Relaxed crystal structures

ScCd5 (Cmmm), relaxed in r2SCAN:
{"group": "Cmmm", "cell": {"a": 4.44, "b": 12.668, "c": 4.543}, "sites": [["Sc", "2a", 0, 0, 0], ["Cd", "2c", 0.5, 0, 0.5], ["Cd", "4i", 0, 0.3287, 0], ["Cd", "4j", 0, 0.1627, 0.5]]}

Ti5Sn (Cmmm), relaxed in r2SCAN:
{"group": "Cmmm", "cell": {"a": 4.063, "b": 13.186, "c": 4.02}, "sites": [["Ti", "2a", 0, 0, 0], ["Ti", "4i", 0, 0.3269, 0], ["Ti", "4j", 0, 0.1744, 0.5], ["Sn", "2c", 0.5, 0, 0.5]]}

ScIr5 (Cmmm), relaxed in r2SCAN:
{"group": "Cmmm", "cell": {"a": 3.876, "b": 11.876, "c": 3.86}, "sites": [["Sc", "2a", 0, 0, 0], ["Ir", "2c", 0.5, 0, 0.5], ["Ir", "4i", 0, 0.3288, 0], ["Ir", "4j", 0, 0.1711, 0.5]]}

YTh5 (Cmmm), relaxed in r2SCAN:
{"group": "Cmmm", "cell": {"a": 5.043, "b": 15.28, "c": 5.02}, "sites": [["Y", "2a", 0, 0, 0], ["Th", "2c", 0.5, 0, 0.5], ["Th", "4i", 0, 0.3315, 0], ["Th", "4j", 0, 0.1655, 0.5]]}

LuHg5 (Cmmm), relaxed in r2SCAN:
{"group": "Cmmm", "cell": {"a": 4.369, "b": 13.479, "c": 4.726}, "sites": [["Lu", "2a", 0, 0, 0], ["Hg", "2c", 0.5, 0, 0.5], ["Hg", "4i", 0, 0.3329, 0], ["Hg", "4j", 0, 0.163, 0.5]]}
